Relaxed structures from a DFT study of an O vacancy holding one H in amorphous InGaZnO4 of low density (5.53 g/cm³)

They can include metastable forms and reference structures, such as a clean host or a free molecule. Learned potentials proposed many of the starting structures, and made any amorphous part.

A periodic cell (Ga24HIn24O95Zn24, charge +1), relaxed in r2SCAN:
168
Lattice="13.1425 0 0 0 13.1425 0 0 0 13.1425" pbc="T T T"
O 3.645 0.065 0.082
Zn 5.484 4.344 0.19
O 12.082 7.362 0.182
O 11.376 1.142 0.324
Zn 7.59 2.103 0.291
Zn 10.225 7.004 0.281
O 5.385 10.753 0.378
O 3.67 5.003 0.664
O 11.334 4.349 0.784
Ga 6.617 12.088 0.941
Ga 2.392 8.279 0.992
Ga 8.404 9.676 0.995
In 11.727 10.027 1.116
O 4.216 7.82 1.169
O 7.057 8.375 1.198
O 2.662 10.093 1.234
Zn 2.323 3.57 1.281
In 12.908 5.691 1.321
O 0.835 12.966 1.316
O 6.279 5.444 1.524
O 10.017 8.886 1.502
Ga 5.395 9.237 1.495
O 8.05 11.288 1.646
Ga 12.254 0.387 1.736
In 9.494 4.153 1.835
O 9.155 6.237 1.82
Zn 3.894 0.562 1.936
Ga 4.558 6.129 1.989
O 8.174 2.386 2.125
O 11.481 11.883 2.146
Ga 7.354 6.793 2.205
O 1.392 7.242 2.164
O 5.865 0.036 2.286
O 3.52 2.382 2.299
In 1.553 11.34 2.443
O 0.965 4.32 2.524
O 0.049 9.722 2.546
O 11.964 6.821 3.035
O 12.201 1.667 3.085
O 5.616 9.911 3.188
In 10.053 7.83 3.325
O 3.641 5.153 3.367
O 5.448 7.008 3.444
Ga 0.233 8.056 3.373
O 3.311 12.406 3.378
In 6.931 1.567 3.529
Ga 3.923 3.337 3.768
O 10.255 4.006 3.757
O 8.005 7.566 3.788
In 5.302 11.784 3.935
Ga 1.641 5.211 4.04
In 10.421 1.961 4.172
In 11.832 11.367 4.204
O 0.661 12.031 4.172
O 10.742 9.614 4.347
In 0.143 2.837 4.398
O 5.603 3.032 4.382
Zn 11.414 5.416 4.495
Zn 6.264 8.595 4.478
Ga 4.11 6.598 4.725
O 2.336 3.499 4.83
O 2.257 6.723 4.85
O 10.83 13.081 4.923
O 6.114 0.283 4.965
O 8.561 1.539 4.997
O 0.017 4.822 4.996
O 0.169 8.405 5.185
In 2.258 12.973 5.166
O 10.339 6.873 5.316
Zn 8.383 6.646 5.557
O 4.484 8.248 5.586
O 0.937 1.39 5.898
O 11.604 2.489 5.909
Zn 5.99 4.261 5.934
O 5.251 10.936 5.862
Zn 9.126 12.885 5.864
O 3.604 1.376 5.954
In 11.425 8.602 6.025
O 7.946 11.467 6.004
O 7.879 4.9 6.23
O 4.752 5.633 6.173
Ga 5.404 1.369 6.266
Zn 8.313 2.879 6.333
O 7.25 8.135 6.269
Zn 1.44 7.521 6.391
Ga 2.333 2.599 6.484
In 3.666 9.852 6.609
O 2.533 11.58 6.594
In 12.086 0.48 6.657
O 12.319 11.451 6.671
Zn 8.099 9.74 6.895
O 6.441 2.674 7.001
Ga 6.427 11.786 6.979
In 5.577 7.277 7.225
O 9.947 9.503 7.357
Zn 0.89 10.848 7.364
Zn 11.536 3.397 7.627
O 1.907 9.102 7.554
O 5.558 0.108 7.68
O 10.069 13.065 7.655
H 10.268 6.105 7.755
O 9.392 3.16 7.941
O 2.499 3.447 8.029
O 1.335 6.481 8.004
O 11.886 7.848 7.964
Zn 10.821 11.264 8.042
O 9.554 6.466 8.303
O 4.607 8.814 8.31
In 8.069 4.884 8.361
O 6.995 10.698 8.401
O 12.185 1.488 8.524
O 6.426 6.105 8.679
Ga 10.242 8.233 8.685
Zn 2.419 5.228 8.889
Ga 0.105 7.324 9.046
In 9.614 1.395 9.08
O 1.22 11.534 9.139
Ga 5.888 0.889 9.302
O 5.069 2.546 9.639
In 2.735 8.672 9.553
O 7.64 0.862 9.726
Zn 3.118 2.588 9.678
Ga 11.882 4.562 9.704
O 11.398 10.504 9.678
In 5.73 9.905 9.751
Ga 0.09 1.292 9.992
O 3.479 6.742 10.003
In 2.925 12.225 10.036
O 1.968 1.122 10.213
O 0.707 8.651 10.237
O 9.497 8.683 10.222
O 7.67 4.168 10.314
O 12.739 6.101 10.31
Zn 5.478 6.648 10.259
O 3.841 10.283 10.476
O 4.818 13.045 10.469
O 2.456 4.219 10.653
In 0.092 10.824 10.739
O 12.772 3.005 10.847
Ga 5.967 3.637 10.779
O 6.444 8.266 10.803
O 10.509 4.446 10.945
O 10.007 1.496 11.091
Ga 10.208 10.251 11.163
O 12.873 13.122 11.247
Zn 8.271 0.074 11.361
Ga 8.149 8.12 11.392
O 9.642 11.964 11.397
O 5.224 5.173 11.499
Ga 8.85 4.809 11.583
Ga 1.063 3.707 11.777
O 1.916 11.591 11.845
Zn 0.228 7.229 11.888
Zn 11.053 13.103 11.946
In 3.059 5.893 11.965
O 8.769 6.56 12.125
Zn 5.1 0.821 12.205
O 8.742 9.572 12.343
O 11.805 10.302 12.257
O 5.909 2.676 12.434
In 11.007 2.918 12.384
O 2.107 7.735 12.415
In 1.538 0.415 12.588
O 0.977 5.263 12.728
O 6.987 0.269 12.809
Zn 3.537 11.116 12.881
O 1.609 2.456 12.981
O 8.831 3.58 12.977

A periodic cell (Ga24HIn24O95Zn24, charge +1), relaxed in HSE06:
168
Lattice="13.1425 0 0 0 13.1425 0 0 0 13.1425" pbc="T T T"
O 3.636 0.076 0.109
Zn 5.474 4.37 0.165
O 12.065 7.268 0.162
O 11.384 1.148 0.326
Zn 7.573 2.109 0.298
Zn 10.209 6.991 0.271
O 5.378 10.762 0.403
O 3.67 5.031 0.643
O 11.333 4.296 0.808
Ga 2.377 8.281 1.006
Ga 8.399 9.669 0.983
Ga 6.615 12.094 0.959
In 11.675 10.123 1.143
O 4.203 7.846 1.191
O 7.051 8.384 1.206
Zn 2.322 3.585 1.26
In 12.892 5.66 1.307
O 2.634 10.097 1.266
O 0.81 12.949 1.318
O 6.271 5.464 1.505
O 10.021 8.911 1.514
Ga 5.396 9.246 1.513
O 8.057 11.284 1.621
Ga 12.249 0.416 1.75
In 9.489 4.144 1.832
O 9.145 6.223 1.801
Zn 3.895 0.576 1.962
Ga 4.559 6.147 1.975
O 8.146 2.407 2.128
Ga 7.358 6.793 2.189
O 1.375 7.261 2.181
O 11.457 11.931 2.192
O 5.867 0.038 2.304
O 3.516 2.4 2.285
O 0.971 4.339 2.508
O 0.014 9.738 2.521
In 1.528 11.339 2.459
O 11.936 6.827 3.014
O 12.206 1.678 3.108
O 5.635 9.941 3.192
O 3.641 5.171 3.346
In 10.052 7.851 3.32
Ga 0.189 8.073 3.347
O 5.452 7.014 3.433
O 3.3 12.411 3.393
In 6.933 1.578 3.538
Ga 3.926 3.361 3.74
O 10.244 3.996 3.75
O 8.019 7.557 3.769
In 5.29 11.798 3.948
Ga 1.642 5.219 4.022
In 10.436 1.973 4.202
In 11.823 11.387 4.236
O 0.656 12.013 4.187
O 5.605 3.051 4.342
In 0.155 2.839 4.409
O 10.76 9.623 4.361
Zn 11.41 5.417 4.463
Zn 6.271 8.595 4.458
Ga 4.113 6.61 4.711
O 2.345 3.501 4.813
O 2.269 6.703 4.861
O 6.115 0.296 4.959
O 8.572 1.551 4.992
O 0.016 4.817 4.965
O 10.839 13.095 4.95
O 0.146 8.382 5.165
In 2.251 12.966 5.173
O 10.34 6.88 5.295
Zn 8.392 6.642 5.541
O 4.494 8.26 5.563
O 0.952 1.397 5.877
O 11.622 2.49 5.917
Zn 5.996 4.261 5.896
O 5.241 10.959 5.868
Zn 9.129 12.905 5.885
O 3.607 1.36 5.962
In 11.422 8.576 6.021
O 7.951 11.484 6.024
O 4.778 5.649 6.145
O 7.879 4.903 6.233
Ga 5.403 1.352 6.277
Zn 8.301 2.884 6.336
O 7.265 8.14 6.253
Zn 1.431 7.518 6.377
Ga 2.35 2.6 6.463
In 3.675 9.844 6.594
O 2.542 11.566 6.575
In 12.089 0.49 6.673
O 12.334 11.485 6.695
Zn 8.114 9.748 6.886
O 6.426 2.679 6.972
Ga 6.428 11.775 6.99
In 5.599 7.275 7.19
O 9.962 9.498 7.356
Zn 0.911 10.863 7.38
O 1.92 9.102 7.529
Zn 11.55 3.384 7.642
O 5.585 0.108 7.69
O 10.075 13.087 7.681
H 10.3 6.06 7.842
O 9.368 3.152 7.954
O 2.515 3.449 8.003
O 1.33 6.496 8.007
O 11.878 7.846 7.969
Zn 10.843 11.27 8.052
O 9.557 6.447 8.323
O 4.611 8.775 8.274
In 8.056 4.887 8.354
O 6.98 10.678 8.399
O 12.243 1.49 8.511
O 6.429 6.114 8.656
Ga 10.228 8.218 8.673
Zn 2.403 5.222 8.874
In 9.571 1.403 9.088
Ga 0.096 7.322 9.05
O 1.228 11.526 9.165
Ga 5.883 0.867 9.324
In 2.725 8.662 9.509
O 5.08 2.529 9.642
Zn 3.123 2.589 9.655
Ga 11.886 4.552 9.731
In 5.715 9.858 9.715
O 11.401 10.563 9.719
O 7.634 0.825 9.751
Ga 0.111 1.285 9.995
O 3.467 6.756 10.014
In 2.923 12.216 10.059
O 1.982 1.116 10.201
Zn 5.469 6.639 10.236
O 0.715 8.652 10.222
O 9.514 8.697 10.211
O 7.667 4.171 10.304
O 12.745 6.095 10.309
O 3.83 10.275 10.377
O 4.802 13.045 10.484
O 2.451 4.218 10.638
Ga 5.968 3.628 10.776
O 6.457 8.258 10.778
In 0.104 10.816 10.754
O 12.778 2.993 10.853
O 10.517 4.432 10.969
O 10.024 1.483 11.074
Ga 10.227 10.249 11.188
O 12.895 13.123 11.257
Zn 8.271 0.033 11.38
Ga 8.161 8.111 11.361
O 5.215 5.163 11.47
O 9.646 11.94 11.516
Ga 8.85 4.794 11.578
Ga 1.076 3.685 11.768
Zn 0.223 7.213 11.894
O 1.934 11.594 11.86
Zn 11.071 13.112 11.938
In 3.038 5.894 11.952
O 8.769 6.55 12.091
Zn 5.093 0.821 12.219
O 8.765 9.529 12.345
O 11.829 10.27 12.281
O 5.905 2.685 12.434
In 11 2.907 12.39
O 2.087 7.717 12.441
In 1.533 0.406 12.605
O 0.99 5.226 12.733
O 6.977 0.267 12.821
O 1.625 2.437 12.967
O 8.831 3.573 12.973
Zn 3.523 11.151 12.962
